Relaxed crystal structures

Mn4FeCo3 (Immm), relaxed in r2SCAN:
{"group": "Immm", "cell": {"a": 2.934, "b": 4.081, "c": 16.163}, "sites": [["Mn", "4i", 0, 0, 0.2507], ["Mn", "4j", 0.5, 0, 0.3781], ["Fe", "2a", 0, 0, 0], ["Co", "2c", 0.5, 0.5, 0], ["Co", "4j", 0.5, 0, 0.1234]]}
